Relaxed structures: Fm-3m Pt(111) on P63/mmc Nd(0001)

7 cells of Pt(111) on 4 of Nd(0001), with [3-1-2] along [11-20]; the film is strained by +0.3% and +0.3% in the plane and −0.2% along its normal. The learned potential PET-MAD placed the film on the substrate, for up to three pairs of terminations. DFT then relaxed up to 6 Å on each side of the interface, with the rest of the substrate held and the rest of the film rigid, and the same atoms of each slab alone.

The interface (Nd16Pt42), relaxed in r2SCAN+rVV10:
58
Lattice="7.3814 0 0 -3.6907 6.3925 0 0 0 35.84" pbc="T T F"
Nd 0.012 2.121 6.675
Nd 3.702 2.121 6.675
Nd -1.834 5.317 6.675
Nd 1.857 5.317 6.675
Nd -1.83 3.185 9.492
Nd 1.861 3.185 9.492
Nd -3.675 6.381 9.492
Nd 0.015 6.381 9.492
Nd -0.007 2.078 12.45
Nd 3.697 2.115 12.472
Nd -1.861 5.285 12.463
Nd 1.842 5.275 12.474
Nd 5.418 1.01 15.625
Nd 1.716 1.052 15.621
Nd -0.166 4.222 15.619
Nd 3.553 4.233 15.694
Pt -0.127 0.509 17.824
Pt 3.516 1.494 17.814
Pt -1.539 2.846 17.806
Pt 1.187 2.899 17.799
Pt -1.497 5.556 17.814
Pt 1.183 5.592 17.822
Pt 3.524 4.21 18.358
Pt -0.195 6.335 20.221
Pt 6.117 0.865 20.28
Pt 1.374 1.762 20.273
Pt -0.72 3.6 20.29
Pt 4.056 2.631 20.388
Pt 1.851 4.496 20.379
Pt -2.807 5.487 20.39
Pt 1.917 0.263 22.592
Pt 4.543 1.136 22.593
Pt -0.21 2.067 22.592
Pt 2.418 2.979 22.614
Pt 5.067 3.895 22.619
Pt 0.297 4.816 22.59
Pt 2.953 5.728 22.615
Pt 0.312 0.549 24.843
Pt 2.948 1.462 24.843
Pt 5.584 2.376 24.843
Pt 0.839 3.289 24.843
Pt 3.475 4.202 24.843
Pt -1.27 5.115 24.843
Pt 1.366 6.029 24.843
Pt 6.112 0.854 27.087
Pt 1.367 1.767 27.087
Pt 4.003 2.68 27.087
Pt -0.742 3.593 27.087
Pt 1.894 4.506 27.087
Pt -2.851 5.42 27.087
Pt -0.215 6.333 27.087
Pt 1.891 0.245 29.37
Pt 4.527 1.159 29.37
Pt -0.218 2.072 29.37
Pt 2.418 2.985 29.37
Pt 5.054 3.898 29.37
Pt 0.309 4.811 29.37
Pt 2.945 5.724 29.37

The strained slab of Fm-3m Pt(111) alone (Pt42), relaxed in r2SCAN+rVV10:
42
Lattice="7.3814 0 0 -3.6907 6.3925 0 0 0 25.6" pbc="T T F"
Pt 7.324 0.075 7.153
Pt 2.579 0.988 7.153
Pt 5.216 1.902 7.153
Pt 0.47 2.815 7.153
Pt 3.107 3.728 7.153
Pt -1.639 4.641 7.153
Pt 0.998 5.554 7.153
Pt 5.744 0.377 9.436
Pt 0.999 1.29 9.436
Pt 3.635 2.203 9.436
Pt -1.11 3.116 9.436
Pt 1.526 4.029 9.436
Pt 4.162 4.943 9.436
Pt -0.583 5.856 9.436
Pt 4.163 0.681 11.679
Pt -0.582 1.594 11.679
Pt 2.054 2.507 11.679
Pt 4.69 3.421 11.679
Pt -0.055 4.334 11.679
Pt 2.581 5.247 11.679
Pt -2.164 6.16 11.679
Pt 7.329 0.073 13.921
Pt 2.584 0.986 13.921
Pt 5.22 1.899 13.921
Pt 0.475 2.812 13.921
Pt 3.111 3.725 13.921
Pt -1.634 4.639 13.921
Pt 1.002 5.552 13.921
Pt 5.748 0.377 16.164
Pt 1.003 1.29 16.164
Pt 3.639 2.203 16.164
Pt -1.106 3.117 16.164
Pt 1.53 4.03 16.164
Pt 4.166 4.943 16.164
Pt -0.579 5.856 16.164
Pt 4.163 0.682 18.447
Pt -0.582 1.595 18.447
Pt 2.054 2.508 18.447
Pt 4.69 3.421 18.447
Pt -0.055 4.335 18.447
Pt 2.581 5.248 18.447
Pt -2.164 6.161 18.447
